Relaxed surfaces of TiAl2Hf (I4/mmm)

Miller indices refer to the conventional cell with roughly a = 4.1 Å, c = 8.3 Å. A slab's termination, or an adsorbate's site, needn't be the most stable one. Unless it was free, the lattice is the bulk crystal's, which may come from another functional.

A (112) slab (20 Al, 10 Hf and 10 Ti atoms), relaxed in r2SCAN:
40
Lattice="7.683 0 0 -1.063 7.6233 0 0 0 24.4952" pbc="T T F"
Al 6.079 0.378 7.449
Al 1.706 4.19 7.449
Hf 1.141 1.309 7.508
Al 3.912 2.286 7.469
Hf 4.451 5.12 7.508
Al -0.462 6.098 7.469
Ti 6.615 3.184 7.611
Ti 2.242 6.996 7.611
Hf 4.378 0.636 9.873
Al 7.137 1.563 9.86
Ti 2.175 2.518 9.884
Al 4.92 3.501 9.866
Hf 0.005 4.448 9.873
Al 2.764 5.375 9.86
Ti 5.485 6.33 9.884
Al 0.547 7.312 9.866
Al 2.704 0.927 12.248
Ti 5.45 1.884 12.248
Al 0.512 2.841 12.247
Hf 3.263 3.79 12.248
Al 6.014 4.739 12.248
Ti 1.077 5.696 12.248
Al 3.822 6.652 12.247
Hf 6.573 7.601 12.248
Al 5.979 0.267 14.63
Ti 1.041 1.25 14.611
Al 3.762 2.205 14.635
Hf 6.521 3.132 14.622
Al 1.606 4.079 14.63
Ti 4.351 5.061 14.611
Al -0.611 6.016 14.635
Hf 2.148 6.944 14.622
Ti 4.284 0.584 16.884
Ti -0.089 4.395 16.884
Al 6.988 1.482 17.026
Hf 2.075 2.459 16.987
Al 4.82 3.39 17.047
Al 2.615 5.293 17.026
Hf 5.385 6.271 16.987
Al 0.447 7.202 17.047

A (100) slab (20 Al, 10 Hf and 10 Ti atoms), relaxed in r2SCAN:
40
Lattice="8.1896 0 0 4.097 8.2625 0 0 0 23.2182" pbc="T T F"
Ti 0 0 7.547
Ti 4.095 0 7.547
Hf 4.096 4.131 7.468
Hf 8.191 4.131 7.468
Al 2.047 2.064 7.555
Al 6.142 2.064 7.555
Al 6.145 6.199 7.555
Al 10.239 6.199 7.555
Al 4.095 2.079 9.503
Al 8.19 2.079 9.503
Al 4.097 6.184 9.503
Al 8.192 6.184 9.503
Hf 2.047 0 9.572
Hf 6.142 0 9.572
Ti 2.049 4.131 9.556
Ti 6.143 4.131 9.556
Ti 0 0 11.609
Ti 4.095 0 11.609
Al 2.05 2.077 11.609
Al 6.145 2.077 11.609
Hf 4.096 4.131 11.609
Hf 8.191 4.131 11.609
Al 6.142 6.185 11.609
Al 10.237 6.185 11.609
Hf 2.047 0 13.646
Hf 6.142 0 13.646
Al 4.095 2.079 13.716
Al 8.19 2.079 13.716
Ti 2.049 4.131 13.663
Ti 6.143 4.131 13.663
Al 4.097 6.184 13.716
Al 8.192 6.184 13.716
Ti 0 0 15.671
Ti 4.095 0 15.671
Al 2.047 2.064 15.663
Al 6.142 2.064 15.663
Al 6.145 6.199 15.663
Al 10.239 6.199 15.663
Hf 4.096 4.131 15.751
Hf 8.191 4.131 15.751

A (001) slab (12 Al, 6 Hf and 6 Ti atoms), relaxed in r2SCAN with the first 8 atoms held:
24
Lattice="4.1091 0 0 0 8.1896 0 0 0 25.3283" pbc="T T F"
Al 2.055 0.002 11.631
Al 0 2.049 11.632
Al 2.055 4.097 11.631
Al 0 6.144 11.632
Ti 0 0.002 13.697
Hf 2.055 2.05 13.697
Ti 0 4.097 13.697
Hf 2.055 6.144 13.697
Al 2.055 0.002 7.606
Al 0 2.049 7.605
Al 2.055 4.096 7.606
Al 0 6.144 7.605
Hf 0 0.001 9.526
Ti 2.055 2.049 9.497
Hf 0 4.096 9.526
Ti 2.055 6.144 9.497
Al 0 2.052 15.746
Al 0 6.147 15.746
Al 2.055 0 15.752
Al 2.055 4.095 15.752
Ti 2.055 2.049 17.618
Ti 2.055 6.144 17.618
Hf 0 0.002 17.814
Hf 0 4.097 17.814

A (110) slab (16 Al, 8 Hf and 8 Ti atoms), relaxed in r2SCAN with the first 16 atoms held:
32
Lattice="5.0473 0 0 1.6181 9.4963 0 0 0 25.152" pbc="T T F"
Ti 1.66 2.366 10.401
Hf 3.326 4.74 10.401
Ti 4.993 7.114 10.401
Hf 6.659 9.488 10.401
Al 4.18 2.362 11.851
Al 5.847 4.736 11.851
Al 2.466 7.11 11.851
Al 4.133 9.484 11.851
Hf 1.654 2.358 13.301
Ti 3.32 4.732 13.301
Hf 4.987 7.106 13.301
Ti 6.653 9.48 13.301
Al 4.175 2.354 14.752
Al 5.84 4.728 14.751
Al 2.46 7.102 14.752
Al 4.126 9.476 14.751
Hf 1.658 2.363 7.525
Hf 4.991 7.111 7.525
Ti 3.326 4.738 7.664
Ti 6.658 9.486 7.664
Al 5.85 4.738 8.935
Al 4.135 9.487 8.935
Al 4.182 2.365 8.952
Al 2.468 7.113 8.952
Ti 1.649 2.354 16.227
Hf 3.317 4.728 16.233
Ti 4.982 7.103 16.227
Hf 6.65 9.476 16.233
Al 4.174 2.353 17.523
Al 5.841 4.728 17.521
Al 2.459 7.102 17.523
Al 4.126 9.476 17.521
